Relaxed structures from a DFT study of an O vacancy in amorphous In-Ga-Zn oxide (In:Ga:Zn = 2:1:1)

They can include metastable forms and reference structures, such as a clean host or a free molecule. Learned potentials proposed many of the starting structures, and made any amorphous part.

A periodic cell (Ga18In36O98Zn18), relaxed in HSE06:
170
Lattice="13.0108 0 0 0 13.0108 0 0 0 13.0108" pbc="T T T"
In 12.291 0.634 0.121
O 7.414 3.318 0.237
Zn 8.027 5.15 0.223
Zn 5.193 6.265 0.215
O 8.891 6.912 0.223
O 5.793 10.349 0.193
O 11.636 6.84 0.395
Zn 10.529 11.105 0.683
O 12.834 4.081 0.753
In 1.274 10.647 0.777
O 5.415 1.416 1.038
Ga 7.246 1.634 0.957
Ga 0.178 5.867 1.127
O 6.404 7.543 1.077
Zn 4.54 3.114 1.238
Zn 2.36 7.821 1.285
O 3.194 9.749 1.256
Zn 11.055 3.413 1.446
O 4.542 4.956 1.429
O 9.603 4.75 1.457
O 0.528 8.766 1.472
Zn 1.03 2.754 1.655
In 3.522 0.361 1.845
O 12.351 11.172 1.86
O 12.903 1.08 2.007
O 2.919 2.355 1.997
In 10.232 6.769 2.063
Zn 5.982 10.657 2.076
O 1.691 6.235 2.192
O 9.723 11.764 2.377
O 8.272 1.692 2.464
O 1.944 11.897 2.46
O 10.378 8.84 2.587
Zn 12.238 9.38 2.782
Ga 0.159 12.503 2.831
In 8.596 3.725 2.928
O 12.108 5.992 2.868
O 4.768 12.037 2.898
In 7.002 7.77 3.024
O 7.601 9.885 3.021
Zn 9.431 0.416 3.171
O 6.508 3.918 3.181
Ga 5.01 5.002 3.201
Ga 9.398 10.218 3.333
O 10.657 3.082 3.396
O 5.206 9.343 3.393
In 3.301 10.354 3.362
O 0.947 3.404 3.513
O 8.567 6.431 3.462
O 5.406 6.668 3.853
In 0.876 6.979 3.903
O 2.661 8.315 3.894
Ga 2.541 2.791 4.159
In 12.215 4.281 4.184
O 3.018 0.954 4.261
O 3.879 4.116 4.345
O 12.929 8.714 4.518
O 12.963 12.385 4.611
Ga 4.16 7.739 4.727
Ga 6.36 9.885 4.791
Zn 6.577 3.114 4.906
In 4.773 12.939 4.985
O 8.549 3.868 5.071
O 9.916 10.593 5.102
O 9.667 0.576 5.163
Ga 8.789 5.813 5.212
O 6.43 1.253 5.323
O 7.596 8.642 5.347
O 3.285 11.292 5.322
Zn 1.806 12.726 5.263
O 6.417 11.57 5.414
O 0.297 5.672 5.54
O 10.564 5.852 5.528
In 10.082 2.595 5.791
In 11.344 12 5.809
O 5.021 9.002 5.874
O 12.014 3.128 5.97
O 2.26 3.025 6.104
In 7.856 12.896 6.069
O 4.011 6.595 6.248
Ga 0.419 9.076 6.221
In 3.792 4.491 6.512
O 7.546 6.147 6.461
O 5.785 3.759 6.552
Ga 11.855 6.314 6.682
In 8.869 9.516 6.717
O 2.134 8.946 6.859
O 4.257 0.497 7.014
O 12.503 10.517 6.954
O 1.266 0.074 7.051
In 0.584 3.966 7.066
In 6 7.475 7.067
In 3.838 10.232 7.173
O 12.749 7.754 7.365
O 8.758 11.51 7.462
O 11.307 0.071 7.63
In 5.547 1.954 7.613
In 2.563 1.452 7.815
O 9.284 2.829 7.757
O 10.091 8.315 7.83
In 7.21 4.712 7.943
O 2.223 5.312 7.89
O 7.203 0.664 7.958
In 2.841 7.318 7.992
O 11.996 5.127 8.15
O 7.355 8.664 8.215
In 0.724 11.612 8.32
O 3.841 3.048 8.446
O 4.559 8.526 8.446
O 0.995 2.607 8.645
O 5.71 5.987 8.561
O 5.388 10.994 8.647
Ga 10.039 12.232 8.631
In 11.792 8.964 8.819
Zn 12.444 1.36 8.888
Zn 8.738 7.381 8.929
O 2.689 10.92 8.872
Ga 8.276 1.868 9.011
O 6.689 2.998 9.074
O 8.811 5.472 9.059
Zn 7.04 12.08 9.058
In 10.287 4.033 9.281
Ga 6.1 9.352 9.447
In 2.579 4.16 9.647
O 10.746 10.805 9.551
O 0.317 10.073 9.704
O 9.073 0.287 9.767
O 3.288 0.458 9.923
Zn 12.681 5.918 9.865
Ga 4.172 11.768 9.916
O 0.193 12.865 9.912
O 2.174 7.78 9.952
O 11.36 2.397 10.082
Ga 2.097 9.626 10.301
O 7.568 10.64 10.273
Zn 5.486 6.433 10.39
O 11.933 7.609 10.484
O 8.64 2.804 10.643
O 0.907 4.701 10.672
O 3.705 5.501 10.823
O 9.004 8.039 10.795
O 5.699 12.605 10.805
O 11.105 4.972 10.994
O 6.005 8.299 10.985
In 9.539 10.031 11.019
O 3.748 10.332 11.097
Zn 12.275 11.358 11.079
In 1.747 0.372 11.326
In 6.599 3.399 11.263
Ga 2.556 6.758 11.492
In 9.636 1.244 11.632
In 12.489 3.452 11.641
In 4.777 1.276 11.691
In 10.328 6.702 11.713
O 6.491 5.446 11.832
O 1.475 9.47 12.041
In 7.048 11.635 12.118
O 0.748 1.916 12.243
O 11.328 9.902 12.236
O 10.772 12.538 12.216
In 12.786 8.357 12.406
In 7.48 8.358 12.517
O 0.573 12.085 12.476
O 1.141 6.685 12.629
O 7.895 0.442 12.704
O 3.777 7.632 12.714
Ga 4.219 9.491 12.681
O 3.315 0.225 12.75
O 8.53 10.237 12.829
O 10.949 2.268 12.909

A periodic cell (Ga18In36O98Zn18), relaxed in r2SCAN:
170
Lattice="13.0108 0 0 0 13.0108 0 0 0 13.0108" pbc="T T T"
O 7.285 3.386 0.209
Zn 5.19 6.354 0.217
O 5.794 10.44 0.189
Zn 8 5.204 0.284
O 8.912 6.946 0.269
O 11.633 6.888 0.426
In 12.287 0.648 0.522
Zn 4.477 3.219 0.668
O 12.86 4.157 0.725
Zn 10.554 11.092 0.69
O 5.396 1.343 0.844
In 1.272 10.663 0.807
Ga 7.217 1.665 0.892
Ga 0.198 5.955 1.076
O 6.4 7.609 1.109
O 3.211 9.849 1.289
Zn 1.274 3.046 1.418
Zn 11.097 3.501 1.447
O 9.591 4.746 1.44
O 4.564 4.98 1.353
Zn 2.484 7.882 1.504
O 0.598 8.687 1.477
O 3.024 2.46 1.787
In 3.482 0.419 1.912
O 12.314 10.994 1.89
O 1.728 6.182 2.148
In 10.238 6.761 2.093
Zn 5.985 10.677 2.077
O 8.245 1.701 2.406
O 9.735 11.779 2.384
O 1.848 11.951 2.526
O 10.367 8.811 2.645
Ga 12.984 12.536 2.71
Zn 12.263 9.272 2.795
In 8.61 3.715 2.945
O 12.132 5.953 2.884
O 4.775 12.071 2.922
O 7.594 9.911 3.045
Zn 9.428 0.45 3.131
Ga 4.988 4.926 3.121
In 7.018 7.748 3.066
O 6.524 3.909 3.199
Ga 9.403 10.228 3.33
O 10.683 3.044 3.358
O 0.905 3.212 3.379
O 5.193 9.348 3.377
In 3.295 10.398 3.369
O 8.578 6.371 3.488
O 5.394 6.61 3.821
O 2.683 8.257 3.778
In 0.895 6.901 3.904
O 3.019 0.988 4.174
Ga 2.509 2.812 4.175
In 12.256 4.21 4.198
O 3.843 4.127 4.332
O 12.937 8.636 4.529
O 12.87 12.477 4.518
Ga 4.167 7.703 4.689
Ga 6.351 9.879 4.778
Zn 6.569 3.115 4.915
In 4.754 12.937 4.992
O 9.654 0.585 5.143
O 8.562 3.834 5.099
O 9.861 10.601 5.119
Zn 1.735 12.716 5.121
Ga 8.819 5.776 5.242
O 6.406 1.253 5.334
O 7.558 8.587 5.336
O 3.244 11.308 5.306
O 6.382 11.545 5.466
O 0.341 5.606 5.569
O 10.6 5.789 5.555
O 4.999 8.982 5.85
In 11.323 12.009 5.775
In 10.092 2.578 5.861
O 12.039 3.096 6.006
In 7.851 12.885 6.046
O 2.233 3.02 6.093
O 4.005 6.581 6.242
Ga 0.418 9.055 6.219
In 3.79 4.477 6.539
O 7.608 6.14 6.519
O 5.804 3.741 6.581
Ga 11.88 6.28 6.717
In 8.853 9.484 6.716
O 2.147 8.92 6.822
O 1.253 0.006 6.947
O 12.477 10.504 6.916
O 4.225 0.452 7.035
In 5.995 7.447 7.061
In 3.832 10.228 7.143
In 0.601 3.966 7.191
O 12.785 7.725 7.378
O 8.705 11.492 7.486
O 11.255 0.091 7.607
In 5.529 1.92 7.636
In 2.499 1.424 7.77
O 9.221 2.892 7.806
O 10.094 8.27 7.825
O 7.222 0.685 7.954
In 7.255 4.663 7.959
O 2.299 5.254 8.009
In 2.83 7.295 8.011
O 12.019 5.126 8.224
O 7.358 8.652 8.217
In 0.692 11.613 8.297
O 3.823 2.988 8.425
O 4.573 8.509 8.45
O 0.9 2.463 8.611
O 5.727 5.941 8.581
O 5.396 11.006 8.607
Ga 10.013 12.219 8.624
In 11.799 8.929 8.832
O 2.683 10.94 8.833
Zn 12.363 1.319 8.851
Zn 8.732 7.359 8.935
Zn 7.075 12.055 8.994
Ga 8.262 1.864 9.073
O 6.642 2.963 9.17
O 8.788 5.462 9.178
In 10.308 4.04 9.352
Ga 6.101 9.379 9.438
O 10.746 10.804 9.534
O 0.307 10.083 9.7
O 9.084 0.287 9.784
In 2.889 4.142 9.866
O 2.152 7.833 9.948
Ga 4.163 11.773 9.86
O 0.147 12.855 9.917
O 3.243 0.429 10.035
Zn 12.817 5.87 9.999
O 11.336 2.33 10.14
Ga 2.084 9.676 10.288
O 7.577 10.649 10.254
Zn 5.526 6.563 10.367
O 11.951 7.566 10.483
O 1.006 4.499 10.628
O 8.675 2.841 10.676
O 5.734 12.63 10.743
O 8.994 8.017 10.8
O 3.785 5.718 10.88
O 5.987 8.382 11.008
In 9.539 10.013 11.007
O 11.191 4.945 11.053
O 3.765 10.357 11.063
Zn 12.196 11.443 11.12
In 6.663 3.633 11.21
In 1.634 0.334 11.402
Ga 2.583 6.924 11.545
In 9.746 1.261 11.63
O 4.615 3.034 11.617
In 12.546 3.364 11.659
In 10.338 6.682 11.729
In 4.62 0.978 11.822
O 6.579 5.647 11.849
O 1.524 9.486 12.051
In 7.104 11.677 12.104
O 11.319 9.895 12.216
O 10.822 12.579 12.307
In 12.805 8.387 12.386
O 0.792 1.896 12.508
O 1.048 6.622 12.463
In 7.49 8.367 12.53
O 0.461 12.072 12.537
O 7.928 0.508 12.637
Ga 4.208 9.594 12.695
O 3.755 7.733 12.818
O 8.552 10.258 12.84
O 3.163 12.964 12.876
O 11.016 2.283 12.975

A periodic cell (Ga18In36O98Zn18), relaxed in HSE06:
170
Lattice="13.0108 0 0 0 13.0108 0 0 0 13.0108" pbc="T T T"
O 7.337 3.344 0.219
Zn 5.192 6.347 0.228
O 5.771 10.472 0.213
Zn 8.008 5.178 0.293
O 8.924 6.915 0.253
O 11.637 6.898 0.433
In 12.279 0.652 0.511
Zn 4.502 3.184 0.703
O 12.852 4.163 0.701
Zn 10.575 11.093 0.701
In 1.274 10.675 0.815
O 5.414 1.303 0.898
Ga 7.229 1.628 0.904
Ga 0.193 5.951 1.075
O 6.416 7.612 1.082
O 3.2 9.844 1.297
Zn 1.26 2.998 1.376
Zn 11.081 3.509 1.416
O 4.604 4.957 1.36
O 9.576 4.752 1.486
Zn 2.459 7.886 1.486
O 0.592 8.707 1.469
O 3.027 2.455 1.852
O 12.323 11.003 1.893
In 3.491 0.407 1.954
In 10.23 6.762 2.103
Zn 5.995 10.686 2.097
O 1.705 6.198 2.158
O 8.255 1.667 2.415
O 9.732 11.752 2.398
O 1.846 11.939 2.555
O 10.377 8.803 2.654
Ga 12.983 12.543 2.707
Zn 12.266 9.28 2.799
O 12.121 5.948 2.876
In 8.624 3.662 2.952
In 6.996 7.768 3.037
O 4.769 12.059 2.951
Ga 5.027 4.931 3.123
O 7.602 9.896 3.074
Zn 9.429 0.419 3.163
O 6.557 3.92 3.232
O 10.699 3.026 3.326
O 0.904 3.204 3.339
O 5.207 9.35 3.388
Ga 9.413 10.21 3.356
In 3.307 10.386 3.378
O 8.559 6.436 3.481
O 5.391 6.629 3.796
O 2.687 8.262 3.787
In 0.877 6.915 3.898
Ga 2.54 2.814 4.074
In 12.265 4.191 4.146
O 3.03 0.984 4.186
O 3.858 4.131 4.304
O 12.963 8.651 4.531
O 12.851 12.495 4.512
Ga 4.168 7.704 4.688
Ga 6.355 9.881 4.8
Zn 6.584 3.103 4.943
In 4.765 12.937 5.006
O 8.589 3.839 5.088
O 9.894 10.594 5.137
Zn 1.735 12.678 5.096
O 9.638 0.587 5.17
Ga 8.784 5.798 5.218
O 6.424 1.234 5.302
O 3.26 11.297 5.316
O 7.562 8.621 5.396
O 0.302 5.62 5.537
O 6.387 11.549 5.476
O 10.547 5.888 5.551
In 11.345 11.997 5.793
In 10.087 2.571 5.862
O 4.992 8.981 5.851
O 2.217 3.069 6.024
O 12.011 3.137 5.961
In 7.834 12.899 6.073
O 4.013 6.581 6.231
Ga 0.427 9.056 6.23
In 3.781 4.493 6.482
O 7.524 6.103 6.46
O 5.769 3.717 6.595
Ga 11.85 6.303 6.691
In 8.86 9.512 6.74
O 2.15 8.908 6.838
O 12.523 10.523 6.922
O 1.268 13.001 6.929
O 4.213 0.514 7.013
In 0.57 4.006 7.125
In 6.009 7.473 7.055
In 3.828 10.217 7.155
O 12.75 7.741 7.368
O 8.707 11.513 7.493
O 11.273 0.069 7.614
In 2.458 1.505 7.599
In 5.495 1.94 7.703
O 9.255 2.849 7.805
O 10.093 8.334 7.868
O 7.186 0.698 7.975
In 7.203 4.691 7.957
O 2.28 5.282 7.952
In 2.862 7.302 8.01
O 11.995 5.137 8.185
O 7.361 8.643 8.23
In 0.723 11.633 8.312
O 3.771 2.994 8.421
O 4.579 8.521 8.438
O 0.886 2.5 8.519
O 5.711 5.978 8.573
O 5.394 11.001 8.632
Ga 10.02 12.223 8.632
In 11.815 8.947 8.844
O 2.693 10.933 8.846
Zn 12.382 1.332 8.86
Zn 8.749 7.363 8.941
Zn 7.067 12.063 9.026
Ga 8.262 1.868 9.063
O 8.789 5.453 9.096
O 6.647 2.994 9.171
In 10.291 4.037 9.332
Ga 6.112 9.371 9.443
O 10.75 10.817 9.557
O 0.317 10.097 9.695
O 9.086 0.295 9.777
In 2.794 4.181 9.777
O 2.175 7.834 9.946
Ga 4.168 11.753 9.894
O 0.182 12.875 9.922
Zn 12.766 5.87 9.951
O 3.28 0.391 10.139
O 11.342 2.356 10.124
Ga 2.087 9.671 10.296
O 7.594 10.639 10.259
Zn 5.512 6.53 10.381
O 11.963 7.58 10.49
O 0.956 4.507 10.601
O 8.666 2.821 10.673
O 9.024 8.005 10.805
O 5.752 12.6 10.782
O 3.745 5.679 10.85
O 11.157 4.953 11.029
O 6.011 8.358 10.999
In 9.548 10.001 11.009
O 3.767 10.334 11.081
Zn 12.207 11.447 11.123
In 6.671 3.591 11.24
In 1.648 0.338 11.433
Ga 2.584 6.914 11.538
In 9.727 1.247 11.633
In 12.52 3.372 11.648
O 4.694 2.961 11.691
In 10.366 6.692 11.742
In 4.635 0.922 11.878
O 6.571 5.606 11.851
O 1.508 9.506 12.052
In 7.113 11.639 12.115
O 11.321 9.893 12.218
O 10.825 12.587 12.312
In 12.812 8.395 12.396
O 0.783 1.912 12.505
O 1.065 6.641 12.484
In 7.514 8.322 12.501
O 0.465 12.081 12.545
O 7.936 0.47 12.65
Ga 4.21 9.591 12.716
O 3.758 7.725 12.807
O 8.537 10.21 12.822
O 11.01 2.279 12.95
O 3.145 12.985 12.943
